Relaxed crystal structures

RbFe3Mo2O11 (P321), relaxed in r2SCAN+U:
{"group": "P321", "cell": {"a": 5.796, "c": 8.893}, "sites": [["Rb", "1b", 0, 0, 0.5], ["Fe", "3e", 0.3275, 0, 0], ["Mo", "2d", "1/3", "2/3", 0.2857], ["O", "1a", 0, 0, 0], ["O", "2d", "1/3", "2/3", 0.9897], ["O", "2d", "1/3", "2/3", 0.4782], ["O", "6g", 0.3045, 0.9463, 0.2233]]}

FeGaMoO6 (P-6m2), relaxed in r2SCAN+U:
{"group": "P-6m2", "cell": {"a": 6.636, "c": 12.542}, "sites": [["Fe", "1c", "1/3", "2/3", 0], ["Fe", "3j", 0.8371, 0.1629, 0], ["Ga", "1f", "2/3", "1/3", 0.5], ["Ga", "3k", 0.1624, 0.8376, 0.5], ["Mo", "2i", "2/3", "1/3", 0.2043], ["Mo", "2h", "1/3", "2/3", 0.2995], ["O", "1e", "2/3", "1/3", 0], ["O", "3j", 0.1657, 0.8343, 0], ["O", "1d", "1/3", "2/3", 0.5], ["O", "3k", 0.8348, 0.1652, 0.5], ["O", "2i", "2/3", "1/3", 0.345], ["O", "2h", "1/3", "2/3", 0.1589], ["O", "6n", 0.8129, 0.1871, 0.1586], ["O", "6n", 0.1864, 0.8136, 0.3442]]}

Ga2Mo3O12 (Pbcn), no spin, relaxed in r2SCAN+U:
{"group": "Pbcn", "cell": {"a": 12.712, "b": 9.201, "c": 9.273}, "sites": [["Ga", "8d", 0.3801, 0.2495, 0.463], ["Mo", "4c", 0, 0.4771, 0.25], ["Mo", "8d", 0.3542, 0.4011, 0.1221], ["O", "8d", 0.1402, 0.091, 0.0972], ["O", "8d", 0.0581, 0.369, 0.1155], ["O", "8d", 0.2583, 0.3245, 0.0081], ["O", "8d", 0.4022, 0.0894, 0.3262], ["O", "8d", 0.4773, 0.3245, 0.0815], ["O", "8d", 0.3244, 0.3671, 0.3049]]}

NaLi3Fe4Mo4O20 (Cm), relaxed in r2SCAN+U:
{"group": "Cm", "cell": {"a": 11.415, "b": 6.639, "c": 11.367, "beta": 99.38}, "sites": [["Na", "2a", 0, 0, 0], ["Li", "2a", 0.2952, 0, 0.7272], ["Li", "4b", 0.0337, 0.2573, 0.7403], ["Fe", "2a", 0.2103, 0, 0.2874], ["Fe", "2a", 0.7104, 0, 0.3043], ["Fe", "4b", 0.4575, 0.2471, 0.2902], ["Mo", "2a", 0.0812, 0, 0.5195], ["Mo", "2a", 0.3407, 0, 0.0479], ["Mo", "2a", 0.6603, 0, 0.9671], ["Mo", "2a", 0.7715, 0, 0.6426], ["O", "2a", 0.0416, 0, 0.2759], ["O", "2a", 0.1088, 0, 0.6778], ["O", "2a", 0.2054, 0, 0.1091], ["O", "2a", 0.2191, 0, 0.4678], ["O", "2a", 0.3186, 0, 0.8953], ["O", "2a", 0.5446, 0, 0.3041], ["O", "2a", 0.6305, 0, 0.6896], ["O", "2a", 0.681, 0, 0.1278], ["O", "2a", 0.7451, 0, 0.4835], ["O", "2a", 0.7984, 0, 0.9216], ["O", "4b", 0.0802, 0.2834, 0.9094], ["O", "4b", 0.2963, 0.2472, 0.3006], ["O", "4b", 0.3542, 0.2801, 0.6895], ["O", "4b", 0.423, 0.2143, 0.1112], ["O", "4b", 0.4996, 0.282, 0.4687]]}

ZnFe2Mo2O10 (P3m1), relaxed in r2SCAN+U:
{"group": "P3m1", "cell": {"a": 6.459, "c": 11.084}, "sites": [["Fe", "1a", 0, 0, 0], ["Fe", "3d", 0.4999, 0.5001, -0.0071], ["Zn", "1b", "1/3", "2/3", 0.4071], ["Zn", "1c", "2/3", "1/3", 0.578], ["Mo", "1c", "2/3", "1/3", 0.2396], ["Mo", "1a", 0, 0, 0.3359], ["Mo", "1b", "1/3", "2/3", 0.744], ["Mo", "1a", 0, 0, 0.6603], ["O", "1c", "2/3", "1/3", 0.976], ["O", "3d", 0.1676, 0.8324, 0.0023], ["O", "3d", 0.5206, 0.4794, 0.1772], ["O", "3d", 0.4777, 0.5223, 0.81], ["O", "1a", 0, 0, 0.1778], ["O", "1a", 0, 0, 0.8194], ["O", "1c", "2/3", "1/3", 0.3988], ["O", "1b", "1/3", "2/3", 0.5854], ["O", "3d", 0.1531, 0.8469, 0.3804], ["O", "3d", 0.8476, 0.1524, 0.613]]}

Na2Fe2Al2Mo3O16 (R3m), relaxed in r2SCAN+U:
{"group": "R3m", "cell": {"a": 6.536, "c": 52.691}, "sites": [["Fe", "3a", 0, 0, 0], ["Fe", "9b", 0.4972, 0.5028, 0.002], ["Al", "3a", 0, 0, 0.787], ["Al", "9b", 0.1723, 0.8277, 0.1183], ["Na", "9b", 0.1706, 0.8294, 0.222], ["Na", "3a", 0, 0, 0.2744], ["Mo", "3a", 0, 0, 0.7177], ["Mo", "3a", 0, 0, 0.0721], ["Mo", "3a", 0, 0, 0.1644], ["Mo", "3a", 0, 0, 0.8554], ["Mo", "3a", 0, 0, 0.6187], ["Mo", "3a", 0, 0, 0.9286], ["O", "3a", 0, 0, 0.6668], ["O", "3a", 0, 0, 0.7509], ["O", "3a", 0, 0, 0.0383], ["O", "3a", 0, 0, 0.1177], ["O", "3a", 0, 0, 0.1977], ["O", "3a", 0, 0, 0.821], ["O", "3a", 0, 0, 0.5857], ["O", "3a", 0, 0, 0.9628], ["O", "9b", 0.1688, 0.8312, 0.0008], ["O", "9b", 0.5195, 0.4805, 0.0393], ["O", "9b", 0.1493, 0.8507, 0.0825], ["O", "9b", 0.4968, 0.5032, 0.1183], ["O", "9b", 0.1491, 0.8509, 0.1536], ["O", "9b", 0.5222, 0.4778, 0.2007], ["O", "9b", 0.5166, 0.4834, 0.9628], ["O", "9b", 0.1479, 0.8521, 0.918]]}

Na2FeAlMo2O10 (P-6m2), relaxed in r2SCAN:
{"group": "P-6m2", "cell": {"a": 6.545, "c": 22.6}, "sites": [["Fe", "1a", 0, 0, 0], ["Fe", "3j", 0.4973, 0.5027, 0], ["Al", "1b", 0, 0, 0.5], ["Al", "3k", 0.5065, 0.4935, 0.5], ["Na", "6n", 0.5046, 0.4954, 0.2644], ["Na", "2h", "1/3", "2/3", 0.1415], ["Mo", "2i", "2/3", "1/3", 0.1153], ["Mo", "2g", 0, 0, 0.1662], ["Mo", "2h", "1/3", "2/3", 0.3937], ["Mo", "2g", 0, 0, 0.3391], ["O", "1e", "2/3", "1/3", 0], ["O", "3j", 0.171, 0.829, 0], ["O", "1d", "1/3", "2/3", 0.5], ["O", "3k", 0.8292, 0.1708, 0.5], ["O", "6n", 0.5174, 0.4826, 0.0891], ["O", "2i", "2/3", "1/3", 0.1917], ["O", "2g", 0, 0, 0.0857], ["O", "6n", 0.1474, 0.8526, 0.1907], ["O", "6n", 0.4829, 0.5171, 0.4173], ["O", "2h", "1/3", "2/3", 0.3154], ["O", "2g", 0, 0, 0.4185], ["O", "6n", 0.8561, 0.1439, 0.3103]]}

Na2FeAlMo2O10 (P-6m2), relaxed in r2SCAN+U:
{"group": "P-6m2", "cell": {"a": 6.562, "c": 22.608}, "sites": [["Fe", "1a", 0, 0, 0], ["Fe", "3j", 0.4976, 0.5024, 0], ["Al", "1b", 0, 0, 0.5], ["Al", "3k", 0.5068, 0.4932, 0.5], ["Na", "6n", 0.5046, 0.4954, 0.2648], ["Na", "2h", "1/3", "2/3", 0.1421], ["Mo", "2i", "2/3", "1/3", 0.1157], ["Mo", "2g", 0, 0, 0.1666], ["Mo", "2h", "1/3", "2/3", 0.394], ["Mo", "2g", 0, 0, 0.3392], ["O", "1e", "2/3", "1/3", 0], ["O", "3j", 0.1706, 0.8294, 0], ["O", "1d", "1/3", "2/3", 0.5], ["O", "3k", 0.829, 0.171, 0.5], ["O", "6n", 0.5178, 0.4822, 0.0894], ["O", "2i", "2/3", "1/3", 0.1921], ["O", "2g", 0, 0, 0.0863], ["O", "6n", 0.1472, 0.8528, 0.191], ["O", "6n", 0.4827, 0.5173, 0.4175], ["O", "2h", "1/3", "2/3", 0.3157], ["O", "2g", 0, 0, 0.4187], ["O", "6n", 0.8564, 0.1436, 0.3104]]}

Na2FeAlMo2O10 (P3m1), relaxed in r2SCAN+U:
{"group": "P3m1", "cell": {"a": 6.541, "c": 22.641}, "sites": [["Fe", "1a", 0, 0, 0], ["Fe", "3d", 0.497, 0.503, -0.0012], ["Al", "1a", 0, 0, 0.5003], ["Al", "3d", 0.5055, 0.4945, 0.4993], ["Na", "3d", 0.5049, 0.4951, 0.2599], ["Na", "3d", 0.4947, 0.5053, 0.7533], ["Na", "1b", "1/3", "2/3", 0.1395], ["Na", "1c", "2/3", "1/3", 0.6337], ["Mo", "1c", "2/3", "1/3", 0.115], ["Mo", "1c", "2/3", "1/3", 0.8853], ["Mo", "1a", 0, 0, 0.1682], ["Mo", "1a", 0, 0, 0.8342], ["Mo", "1b", "1/3", "2/3", 0.3927], ["Mo", "1b", "1/3", "2/3", 0.6077], ["Mo", "1a", 0, 0, 0.3402], ["Mo", "1a", 0, 0, 0.662], ["O", "1c", "2/3", "1/3", 0.0023], ["O", "3d", 0.1695, 0.8305, 0.0019], ["O", "1b", "1/3", "2/3", 0.5025], ["O", "3d", 0.8281, 0.1719, 0.5019], ["O", "3d", 0.5171, 0.4829, 0.0899], ["O", "3d", 0.5188, 0.4812, 0.9117], ["O", "1c", "2/3", "1/3", 0.1919], ["O", "1c", "2/3", "1/3", 0.8079], ["O", "1a", 0, 0, 0.0891], ["O", "1a", 0, 0, 0.9147], ["O", "3d", 0.1478, 0.8522, 0.1935], ["O", "3d", 0.1444, 0.8556, 0.8063], ["O", "3d", 0.4822, 0.5178, 0.4181], ["O", "3d", 0.4842, 0.5158, 0.5838], ["O", "1b", "1/3", "2/3", 0.3155], ["O", "1b", "1/3", "2/3", 0.6847], ["O", "1a", 0, 0, 0.4206], ["O", "1a", 0, 0, 0.5827], ["O", "3d", 0.8556, 0.1444, 0.3124], ["O", "3d", 0.8525, 0.1475, 0.6874]]}

Na2FeAlMo2O10 (P-1), relaxed in r2SCAN+U:
{"group": "P-1", "cell": {"a": 6.719, "b": 4.878, "c": 6.446, "alpha": 69.68, "beta": 101.41, "gamma": 87.83}, "sites": [["Fe", "1h", 0.5, 0.5, 0.5], ["Al", "1g", 0, 0.5, 0.5], ["Na", "2i", 0.2325, 0.2318, 0.1569], ["Mo", "2i", 0.7851, 0.1108, 0.2718], ["O", "2i", 0.7342, 0.6873, 0.4637], ["O", "2i", 1.0498, 0.8819, 0.3614], ["O", "2i", 0.6913, 0.1188, 1.0024], ["O", "2i", 0.4375, 0.7365, 0.6553], ["O", "2i", 0.0894, 0.5561, 0.7836]]}

Na2FeAlMo2O10 (P-1), relaxed in r2SCAN+U:
{"group": "P-1", "cell": {"a": 5.105, "b": 5.747, "c": 7.005, "alpha": 103.35, "beta": 92.07, "gamma": 115.37}, "sites": [["Na", "2i", 0.3349, 0.6999, 0.2696], ["Fe", "1a", 0, 0, 0], ["Al", "1b", 0, 0, 0.5], ["Mo", "2i", 0.3685, 0.726, 0.765], ["O", "2i", 0.0489, 0.6745, 0.8821], ["O", "2i", 0.2036, 0.0498, 0.2775], ["O", "2i", 0.2546, 0.8707, 0.5883], ["O", "2i", 0.2822, 0.3904, 0.6395], ["O", "2i", 0.4191, 0.1964, 0.9854]]}

Na2FeAlMo2O10 (P1), relaxed in r2SCAN+U:
{"group": "P1", "cell": {"a": 6.493, "b": 6.51, "c": 23.017, "alpha": 90.22, "beta": 90.1, "gamma": 119.9}, "sites": [["Na", "1a", 0, 0, 0], ["Na", "1a", 0.0009, 0.4861, -0.0001], ["Na", "1a", 0.485, 0.9856, 0.4993], ["Na", "1a", 0.4855, 0.4786, 0.4984], ["Na", "1a", 0.49, 0.4883, 0.0001], ["Na", "1a", 0.6524, 0.822, 0.3767], ["Na", "1a", 0.8284, 0.6567, 0.8787], ["Na", "1a", 0.9923, 0.9852, 0.499], ["Fe", "1a", 0.479, 0.4907, 0.2403], ["Fe", "1a", 0.4889, 0.9903, 0.7515], ["Fe", "1a", 0.9849, 0.4856, 0.2495], ["Fe", "1a", 0.9889, 0.4896, 0.7354], ["Al", "1a", 0.4874, 0.9906, 0.236], ["Al", "1a", 0.4918, 0.4868, 0.744], ["Al", "1a", 0.982, 0.9894, 0.2423], ["Al", "1a", 0.9922, 0.9872, 0.7441], ["Mo", "1a", 0.1611, 0.3223, 0.853], ["Mo", "1a", 0.3184, 0.1479, 0.3514], ["Mo", "1a", 0.4952, 0.9903, 0.9134], ["Mo", "1a", 0.4957, 0.9928, 0.0792], ["Mo", "1a", 0.6563, 0.8189, 0.6372], ["Mo", "1a", 0.8277, 0.658, 0.1336], ["Mo", "1a", 0.9869, 0.4844, 0.4116], ["Mo", "1a", 0.9888, 0.4839, 0.5755], ["O", "1a", 0.0085, 0.0201, 0.8279], ["O", "1a", 0.0107, 0.4713, 0.8295], ["O", "1a", 0.0159, 0.0046, 0.3261], ["O", "1a", 0.1331, 0.774, 0.5491], ["O", "1a", 0.1341, 0.3385, 0.5485], ["O", "1a", 0.1502, 0.8257, 0.7461], ["O", "1a", 0.1636, 0.3227, 0.9288], ["O", "1a", 0.166, 0.3125, 0.7442], ["O", "1a", 0.1968, 0.8414, 0.9369], ["O", "1a", 0.286, 0.6337, 0.4354], ["O", "1a", 0.3092, 0.1432, 0.2423], ["O", "1a", 0.3184, 0.1412, 0.4271], ["O", "1a", 0.3245, 0.669, 0.2444], ["O", "1a", 0.3515, 0.138, 0.0514], ["O", "1a", 0.3524, 0.7031, 0.0515], ["O", "1a", 0.4629, 0.4742, 0.8278], ["O", "1a", 0.4655, 0.4512, 0.3299], ["O", "1a", 0.4731, 0.0055, 0.3241], ["O", "1a", 0.4889, 0.9912, 0.1582], ["O", "1a", 0.4936, 0.99, 0.8357], ["O", "1a", 0.506, 0.5212, 0.6631], ["O", "1a", 0.5084, 0.9673, 0.663], ["O", "1a", 0.5242, 0.506, 0.1561], ["O", "1a", 0.6449, 0.2887, 0.9372], ["O", "1a", 0.6454, 0.8415, 0.9369], ["O", "1a", 0.6525, 0.3281, 0.7459], ["O", "1a", 0.655, 0.8177, 0.5608], ["O", "1a", 0.6666, 0.812, 0.7489], ["O", "1a", 0.6971, 0.3387, 0.549], ["O", "1a", 0.7871, 0.1378, 0.0528], ["O", "1a", 0.8115, 0.1397, 0.2444], ["O", "1a", 0.8187, 0.6659, 0.2477], ["O", "1a", 0.8362, 0.6612, 0.0576], ["O", "1a", 0.837, 0.6334, 0.4353], ["O", "1a", 0.8382, 0.1865, 0.435], ["O", "1a", 0.9556, 0.9703, 0.6632], ["O", "1a", 0.9688, 0.5059, 0.1613], ["O", "1a", 0.9691, 0.9535, 0.1615], ["O", "1a", 0.987, 0.4852, 0.334], ["O", "1a", 0.991, 0.4847, 0.6545]]}
